Relaxed structures: P-4m2 Ga2AsP(100) [zincblende (110)] on R3m BaTiO3(11-20)

1 cell of Ga2AsP(100) on 1 of BaTiO3(11-20), with [010] along [1-10-1]; the film is strained by +2.3% and +1.8% in the plane and −0.9% along its normal. The learned potential PET-MAD placed the film on the substrate, for up to three pairs of terminations. DFT then relaxed up to 6 Å on each side of the interface, with the rest of the substrate held and the rest of the film rigid, and the same atoms of each slab alone.

The interface (6 As, 7 Ba, 12 Ga, 21 O, 6 P and 7 Ti atoms), relaxed in r2SCAN+rVV10:
59
Lattice="4.0016 0 0 0.0153 5.6645 0 0 0 56" pbc="T T F"
O 1.975 4.232 6.676
Ba 3.998 5.642 7.708
O 3.96 2.667 7.851
Ti 2.004 3.031 7.931
O 1.957 1.244 9.192
O 1.97 4.158 9.342
Ti 2.058 0.079 10.65
Ba 4.006 2.823 10.706
O 3.941 5.612 10.653
O 1.961 1.338 12.071
O 1.969 4.17 12.106
O 3.941 2.771 13.502
Ti 2.047 2.886 13.502
Ba 4.014 5.661 13.502
O 1.961 1.338 14.933
O 1.969 4.17 14.898
Ti 2.039 0.054 16.329
Ba 4.007 2.829 16.329
O 3.949 5.604 16.329
O 1.961 1.338 17.724
O 1.969 4.17 17.76
O 3.941 2.771 19.155
Ti 2.047 2.886 19.155
Ba 4.014 5.661 19.155
O 1.968 4.163 20.544
O 1.962 1.339 20.637
Ba 0.013 2.795 21.933
Ti 2.068 0.036 22.015
O 3.93 5.589 21.999
O 1.964 4.131 23.343
O 1.934 1.189 23.519
O 3.923 2.68 24.629
Ti 2.072 2.876 24.63
Ba 4.011 5.529 25.085
O 1.942 3.958 26.106
P 3.916 1.738 27.722
Ga 1.918 3.045 27.844
Ga 3.915 0.451 29.678
As 1.927 4.676 29.658
P 3.923 1.824 31.626
Ga 1.924 3.17 31.597
Ga 3.918 0.432 33.546
As 1.93 4.657 33.548
P 3.925 1.827 35.485
Ga 1.927 3.18 35.488
Ga 3.918 0.432 37.425
As 1.93 4.657 37.426
P 3.925 1.827 39.363
Ga 1.927 3.18 39.366
Ga 3.918 0.432 41.303
As 1.93 4.657 41.304
P 3.925 1.827 43.241
Ga 1.927 3.18 43.244
Ga 3.921 0.418 45.157
As 1.932 4.628 45.206
P 3.924 1.836 47.094
Ga 1.928 3.183 47.221
Ga 3.911 0.027 48.591
As 1.925 4.516 49.305

The strained slab of P-4m2 Ga2AsP(100) [zincblende (110)] alone (6 As, 12 Ga and 6 P atoms), relaxed in r2SCAN+rVV10:
24
Lattice="4.0016 0 0 0.0153 5.6645 0 0 0 35.84" pbc="T T F"
P 3.936 1.692 7.071
Ga 1.936 2.813 7.606
Ga 3.932 0.461 9.097
As 1.945 4.691 9.12
P 3.937 1.823 11.075
Ga 1.938 3.175 11.078
Ga 3.932 0.442 13.012
As 1.944 4.668 13.014
P 3.938 1.837 14.95
Ga 1.941 3.191 14.953
Ga 3.932 0.442 16.89
As 1.944 4.668 16.892
P 3.938 1.837 18.828
Ga 1.941 3.191 18.831
Ga 3.932 0.442 20.768
As 1.944 4.668 20.77
P 3.938 1.837 22.707
Ga 1.941 3.191 22.709
Ga 3.935 0.429 24.622
As 1.945 4.639 24.671
P 3.937 1.846 26.56
Ga 1.941 3.194 26.686
Ga 3.925 0.038 28.056
As 1.938 4.526 28.77

The interface (6 As, 7 Ba, 12 Ga, 21 O, 6 P and 7 Ti atoms), relaxed in r2SCAN+rVV10:
59
Lattice="4.0016 0 0 0.0153 5.6645 0 0 0 56" pbc="T T F"
O 1.975 4.232 6.738
Ba 3.998 5.642 7.77
O 3.96 2.667 7.914
Ti 2.004 3.031 7.993
O 1.957 1.244 9.254
O 1.97 4.158 9.405
Ti 2.058 0.079 10.712
O 3.941 5.612 10.715
Ba 4.006 2.823 10.768
O 1.961 1.338 12.133
O 1.969 4.17 12.168
O 3.941 2.771 13.564
Ti 2.047 2.886 13.564
Ba 4.014 5.661 13.564
O 1.961 1.338 14.995
O 1.969 4.17 14.96
Ti 2.039 0.054 16.391
Ba 4.007 2.829 16.391
O 3.949 5.604 16.391
O 1.961 1.338 17.787
O 1.969 4.17 17.822
O 3.941 2.771 19.218
Ti 2.047 2.886 19.218
Ba 4.014 5.661 19.218
O 1.968 4.162 20.607
O 1.962 1.339 20.694
Ba 0.012 2.798 22.002
Ti 2.065 0.039 22.073
O 3.932 5.59 22.06
O 1.964 4.138 23.415
O 1.939 1.204 23.567
O 3.923 2.697 24.688
Ti 2.074 2.885 24.718
Ba 4.015 5.523 25.075
O 1.946 3.983 26.183
As 3.912 1.703 27.733
Ga 1.915 3.104 27.951
Ga 3.91 0.322 29.716
P 1.922 4.644 29.748
As 3.919 1.791 31.677
Ga 1.92 3.231 31.674
Ga 3.914 0.311 33.615
P 1.925 4.622 33.613
As 3.917 1.788 35.554
Ga 1.919 3.227 35.552
Ga 3.914 0.311 37.493
P 1.925 4.622 37.491
As 3.917 1.788 39.432
Ga 1.919 3.227 39.43
Ga 3.914 0.311 41.371
P 1.925 4.622 41.369
As 3.917 1.788 43.31
Ga 1.919 3.227 43.308
Ga 3.914 0.298 45.241
P 1.925 4.603 45.245
As 3.917 1.802 47.197
Ga 1.92 3.236 47.223
Ga 3.92 5.601 48.726
P 1.918 4.472 49.252

The strained slab of P-4m2 Ga2AsP(100) [zincblende (110)] alone (6 As, 12 Ga and 6 P atoms), relaxed in r2SCAN+rVV10:
24
Lattice="4.0016 0 0 0.0153 5.6645 0 0 0 35.84" pbc="T T F"
As 3.921 1.659 7.069
Ga 1.922 2.839 7.781
Ga 3.924 0.333 9.155
P 1.934 4.649 9.276
As 3.929 1.782 11.168
Ga 1.933 3.239 11.215
Ga 3.925 0.333 13.134
P 1.936 4.644 13.131
As 3.928 1.81 15.072
Ga 1.93 3.249 15.07
Ga 3.925 0.333 17.012
P 1.936 4.644 17.009
Ga 1.93 3.249 18.949
As 3.928 1.81 18.951
Ga 3.925 0.333 20.89
P 1.936 4.644 20.887
As 3.928 1.81 22.829
Ga 1.93 3.249 22.827
Ga 3.924 0.32 24.76
P 1.935 4.625 24.763
As 3.927 1.824 26.716
Ga 1.93 3.258 26.741
Ga 3.931 5.622 28.245
P 1.929 4.494 28.771
